Relaxed structures from a DFT study of dmpd adsorbed on Ru(10-11)

They can include metastable forms and reference structures, such as a clean host or a free molecule. Learned potentials proposed many of the starting structures, and made any amorphous part.

A slab (C7H11Ru56), relaxed in rev-vdW-DF2 with the first 28 atoms held:
74
Lattice="9.7555 0 0 -4.8777 9.4871 0 0 0 25" pbc="T T F"
Ru 3.493 0 6
Ru 8.371 1.355 6
Ru 3.493 2.711 6
Ru -1.385 4.066 6
Ru 3.493 5.421 6
Ru -1.385 6.777 6
Ru 3.493 8.132 6
Ru 0.866 0 6.343
Ru 5.743 1.355 6.343
Ru 0.866 2.711 6.343
Ru 5.744 4.066 6.343
Ru 0.866 5.421 6.343
Ru 5.744 6.777 6.343
Ru 0.866 8.132 6.343
Ru 7.241 0 8.058
Ru 2.363 1.355 8.058
Ru 7.241 2.711 8.058
Ru 2.363 4.066 8.058
Ru -2.515 5.421 8.058
Ru 2.363 6.777 8.058
Ru -2.515 8.132 8.058
Ru 4.614 0 8.401
Ru -0.264 1.355 8.401
Ru 4.614 2.711 8.401
Ru -0.264 4.066 8.401
Ru 4.614 5.421 8.401
Ru -0.264 6.777 8.401
Ru 4.614 8.132 8.401
Ru 1.235 0.006 10.128
Ru 6.106 1.354 10.163
Ru 1.211 2.716 10.155
Ru 6.087 4.07 10.154
Ru 1.216 5.429 10.156
Ru 6.103 6.79 10.15
Ru 1.237 8.139 10.167
Ru 8.368 0.027 10.45
Ru 3.485 1.35 10.477
Ru 8.337 2.728 10.5
Ru 3.466 4.074 10.481
Ru -1.405 5.439 10.505
Ru 3.466 6.774 10.469
Ru -1.395 8.14 10.501
Ru 0.158 1.355 12.127
Ru 5.001 2.728 12.136
Ru 5.003 5.437 12.137
Ru 4.983 8.139 12.111
Ru 0.129 4.059 12.15
Ru 0.152 6.764 12.167
Ru 0.113 9.466 12.192
Ru 2.34 2.723 12.422
Ru 7.207 4.075 12.427
Ru 2.372 5.375 12.423
Ru 2.33 0.03 12.495
Ru 7.247 1.403 12.47
Ru -2.544 6.78 12.461
Ru 2.45 8.124 12.532
H -0.079 7.113 14.04
C 0.244 8.235 14.02
C -2.232 8.377 14.271
C 2.482 9.459 14.312
H 6.841 0.988 14.366
H -2.197 7.237 14.38
C -0.925 9.023 14.396
C 1.644 8.293 14.508
H 3.424 9.476 14.867
H -3.015 8.737 14.952
H 4.908 1.359 15.134
H 1.67 6.248 15.231
C 4.087 0.674 15.383
H 3.163 1.267 15.421
C 2.065 7.24 15.509
H 3.159 7.165 15.578
H 4.276 0.261 16.392
H 1.669 7.489 16.512

A slab (C7H11Ru56), relaxed in rev-vdW-DF2 with the first 28 atoms held:
74
Lattice="9.7555 0 0 -4.8777 9.4871 0 0 0 25" pbc="T T F"
Ru 3.493 0 6
Ru 8.371 1.355 6
Ru 3.493 2.711 6
Ru -1.385 4.066 6
Ru 3.493 5.421 6
Ru -1.385 6.777 6
Ru 3.493 8.132 6
Ru 0.866 0 6.343
Ru 5.743 1.355 6.343
Ru 0.866 2.711 6.343
Ru 5.744 4.066 6.343
Ru 0.866 5.421 6.343
Ru 5.744 6.777 6.343
Ru 0.866 8.132 6.343
Ru 7.241 0 8.058
Ru 2.363 1.355 8.058
Ru 7.241 2.711 8.058
Ru 2.363 4.066 8.058
Ru -2.515 5.421 8.058
Ru 2.363 6.777 8.058
Ru -2.515 8.132 8.058
Ru 4.614 0 8.401
Ru -0.264 1.355 8.401
Ru 4.614 2.711 8.401
Ru -0.264 4.066 8.401
Ru 4.614 5.421 8.401
Ru -0.264 6.777 8.401
Ru 4.614 8.132 8.401
Ru 1.214 0.013 10.148
Ru 6.1 1.362 10.141
Ru 1.214 2.708 10.149
Ru 6.096 4.07 10.145
Ru 1.222 8.14 10.144
Ru 1.206 5.429 10.165
Ru 6.083 6.782 10.162
Ru 8.376 0.003 10.495
Ru 3.462 1.359 10.499
Ru -1.379 2.719 10.495
Ru 3.463 4.065 10.486
Ru -1.405 5.429 10.497
Ru 3.472 6.778 10.499
Ru -1.41 8.141 10.486
Ru 5.031 0.013 12.14
Ru 0.118 1.361 12.15
Ru 5.033 2.705 12.14
Ru 4.999 5.396 12.138
Ru 0.12 6.814 12.14
Ru 0.119 4.087 12.18
Ru 5.002 8.123 12.179
Ru 7.209 1.364 12.414
Ru 7.203 4.072 12.416
Ru 2.349 5.476 12.443
Ru -2.528 6.734 12.441
Ru 2.326 8.141 12.416
Ru 2.426 2.749 12.495
Ru -2.452 9.459 12.495
C 1.322 3.865 14.135
C -3.565 8.355 14.137
H 0.356 1.369 14.193
H 0.182 3.789 14.194
H 5.053 8.432 14.201
C 1.49 1.367 14.298
C 2.054 0.056 14.593
C 2.057 2.676 14.595
H 1.641 4.806 14.624
H -3.243 7.414 14.623
H 4.097 0.387 15.29
H 4.11 2.363 15.277
H 3.47 3.984 15.538
H -1.398 8.239 15.521
C 3.205 2.917 15.551
C -1.678 9.301 15.551
H 2.908 0.07 16.585
H 2.922 2.64 16.581

A slab (C7H11Ru56), relaxed in rev-vdW-DF2 with the first 28 atoms held:
74
Lattice="9.7555 0 0 -4.8777 9.4871 0 0 0 25" pbc="T T F"
Ru 3.493 0 6
Ru 8.371 1.355 6
Ru 3.493 2.711 6
Ru -1.385 4.066 6
Ru 3.493 5.421 6
Ru -1.385 6.777 6
Ru 3.493 8.132 6
Ru 0.866 0 6.343
Ru 5.743 1.355 6.343
Ru 0.866 2.711 6.343
Ru 5.744 4.066 6.343
Ru 0.866 5.421 6.343
Ru 5.744 6.777 6.343
Ru 0.866 8.132 6.343
Ru 7.241 0 8.058
Ru 2.363 1.355 8.058
Ru 7.241 2.711 8.058
Ru 2.363 4.066 8.058
Ru -2.515 5.421 8.058
Ru 2.363 6.777 8.058
Ru -2.515 8.132 8.058
Ru 4.614 0 8.401
Ru -0.264 1.355 8.401
Ru 4.614 2.711 8.401
Ru -0.264 4.066 8.401
Ru 4.614 5.421 8.401
Ru -0.264 6.777 8.401
Ru 4.614 8.132 8.401
Ru 1.223 2.724 10.15
Ru 6.083 4.074 10.12
Ru 1.226 5.434 10.148
Ru 1.217 8.132 10.145
Ru 1.222 0.009 10.155
Ru 6.096 1.365 10.163
Ru 6.109 6.782 10.178
Ru 8.353 0.013 10.477
Ru 3.473 1.366 10.498
Ru 8.343 2.732 10.493
Ru 3.488 4.067 10.494
Ru -1.428 5.418 10.501
Ru 3.501 6.774 10.483
Ru -1.412 8.147 10.477
Ru 5.03 0.001 12.124
Ru 0.128 1.382 12.135
Ru 0.148 4.07 12.132
Ru 0.155 6.775 12.122
Ru 4.979 8.157 12.139
Ru 5.033 2.687 12.16
Ru 5.004 5.435 12.153
Ru 7.256 1.307 12.427
Ru 2.342 2.724 12.419
Ru 2.338 5.43 12.419
Ru 2.345 8.134 12.42
Ru 2.346 0.057 12.466
Ru 7.285 4.054 12.537
Ru -2.486 6.843 12.578
C 5.658 4.172 14.062
H 4.945 5.064 14.095
C -2.016 8.137 14.311
H 5.106 3.286 14.438
C 6.986 4.385 14.634
C -2.165 5.712 14.585
H -0.948 8.104 14.556
H -2.476 9.13 14.574
C -2.847 6.991 14.668
H -1.089 5.712 14.805
H 5.021 8.038 14.886
H 7.256 2.336 15.277
C 5.605 7.243 15.386
H -1.077 3.382 15.524
H 4.964 6.36 15.477
C 7.579 3.352 15.557
H 5.835 7.593 16.408
H 7.259 3.54 16.599

A slab (C7H11Ru56), relaxed in rev-vdW-DF2 with the first 28 atoms held:
74
Lattice="9.7555 0 0 -4.8777 9.4871 0 0 0 25" pbc="T T F"
Ru 3.493 0 6
Ru 8.371 1.355 6
Ru 3.493 2.711 6
Ru -1.385 4.066 6
Ru 3.493 5.421 6
Ru -1.385 6.777 6
Ru 3.493 8.132 6
Ru 0.866 0 6.343
Ru 5.743 1.355 6.343
Ru 0.866 2.711 6.343
Ru 5.744 4.066 6.343
Ru 0.866 5.421 6.343
Ru 5.744 6.777 6.343
Ru 0.866 8.132 6.343
Ru 7.241 0 8.058
Ru 2.363 1.355 8.058
Ru 7.241 2.711 8.058
Ru 2.363 4.066 8.058
Ru -2.515 5.421 8.058
Ru 2.363 6.777 8.058
Ru -2.515 8.132 8.058
Ru 4.614 0 8.401
Ru -0.264 1.355 8.401
Ru 4.614 2.711 8.401
Ru -0.264 4.066 8.401
Ru 4.614 5.421 8.401
Ru -0.264 6.777 8.401
Ru 4.614 8.132 8.401
Ru 1.215 0.009 10.145
Ru 6.099 1.357 10.138
Ru 1.216 5.435 10.142
Ru 6.107 6.773 10.131
Ru 1.221 2.722 10.161
Ru 6.092 4.072 10.156
Ru 1.227 8.146 10.154
Ru 3.468 1.373 10.47
Ru -1.394 2.713 10.485
Ru 3.468 4.083 10.5
Ru -1.402 5.426 10.481
Ru 3.504 6.791 10.503
Ru -1.427 8.153 10.499
Ru 3.511 9.48 10.498
Ru 5.024 0.003 12.124
Ru 5.031 2.722 12.121
Ru 0.126 4.087 12.14
Ru 0.118 6.787 12.134
Ru 0.105 1.391 12.159
Ru 5.002 5.399 12.175
Ru 4.981 8.141 12.221
Ru 7.208 1.362 12.414
Ru 7.24 4.042 12.42
Ru 2.315 5.441 12.416
Ru -2.49 6.747 12.437
Ru 2.319 8.136 12.421
Ru 2.36 2.789 12.474
Ru 2.425 0.054 12.557
C 5.671 6.921 14.079
C 2.898 1.433 14.256
C -3.948 9.455 14.332
H 0.29 0.878 14.427
H 2.221 2.336 14.45
H -2.993 6.806 14.384
C 5.041 8.212 14.371
H 5.126 6.044 14.48
H 3.921 1.61 14.601
C 2.327 0.159 14.674
H 3.073 7.397 14.818
H 3.204 9.178 14.998
C 3.739 8.223 15.133
H -0.726 8.725 15.366
C -1.78 8.814 15.667
H -2.187 7.805 15.797
H 3.928 8.096 16.217
H -1.816 9.312 16.653

A slab (C7H11Ru56), relaxed in rev-vdW-DF2 with the first 28 atoms held:
74
Lattice="9.7555 0 0 -4.8777 9.4871 0 0 0 25" pbc="T T F"
Ru 3.493 0 6
Ru 8.371 1.355 6
Ru 3.493 2.711 6
Ru -1.385 4.066 6
Ru 3.493 5.421 6
Ru -1.385 6.777 6
Ru 3.493 8.132 6
Ru 0.866 0 6.343
Ru 5.743 1.355 6.343
Ru 0.866 2.711 6.343
Ru 5.744 4.066 6.343
Ru 0.866 5.421 6.343
Ru 5.744 6.777 6.343
Ru 0.866 8.132 6.343
Ru 7.241 0 8.058
Ru 2.363 1.355 8.058
Ru 7.241 2.711 8.058
Ru 2.363 4.066 8.058
Ru -2.515 5.421 8.058
Ru 2.363 6.777 8.058
Ru -2.515 8.132 8.058
Ru 4.614 0 8.401
Ru -0.264 1.355 8.401
Ru 4.614 2.711 8.401
Ru -0.264 4.066 8.401
Ru 4.614 5.421 8.401
Ru -0.264 6.777 8.401
Ru 4.614 8.132 8.401
Ru 1.226 0.011 10.149
Ru 1.223 5.424 10.149
Ru 6.1 1.364 10.152
Ru 1.216 2.718 10.162
Ru 6.1 4.074 10.156
Ru 6.105 6.783 10.157
Ru 1.227 8.142 10.16
Ru 8.347 0.007 10.477
Ru 3.49 1.357 10.479
Ru 8.319 2.715 10.517
Ru 3.488 4.077 10.477
Ru -1.412 5.427 10.479
Ru 3.471 6.794 10.487
Ru -1.408 8.13 10.491
Ru 0.155 1.358 12.125
Ru 4.979 2.719 12.124
Ru 0.159 4.071 12.123
Ru 4.979 5.448 12.131
Ru 0.161 6.789 12.125
Ru 5.032 8.137 12.124
Ru 0.113 9.482 12.132
Ru 2.356 0.011 12.425
Ru 2.355 2.718 12.428
Ru 2.355 5.426 12.426
Ru -2.516 6.806 12.465
Ru 2.365 8.133 12.457
Ru 7.239 1.349 12.557
Ru 7.238 4.103 12.55
C 7.833 0.384 14.443
C -1.999 5.25 14.368
H 8.909 0.507 14.611
H -1.14 2.832 14.627
C 7.52 2.817 14.566
H -0.926 5.173 14.576
H -2.41 6.249 14.647
C 6.931 1.489 14.688
C 6.888 4.122 14.668
H 2.592 8.868 14.741
H 4.763 1.783 14.897
H 4.74 3.738 14.923
H 5.228 5.432 15.044
H 5.335 0.134 15.162
C 5.589 1.194 15.316
C 5.537 4.4 15.281
H 5.632 1.383 16.405
H 5.597 4.307 16.381
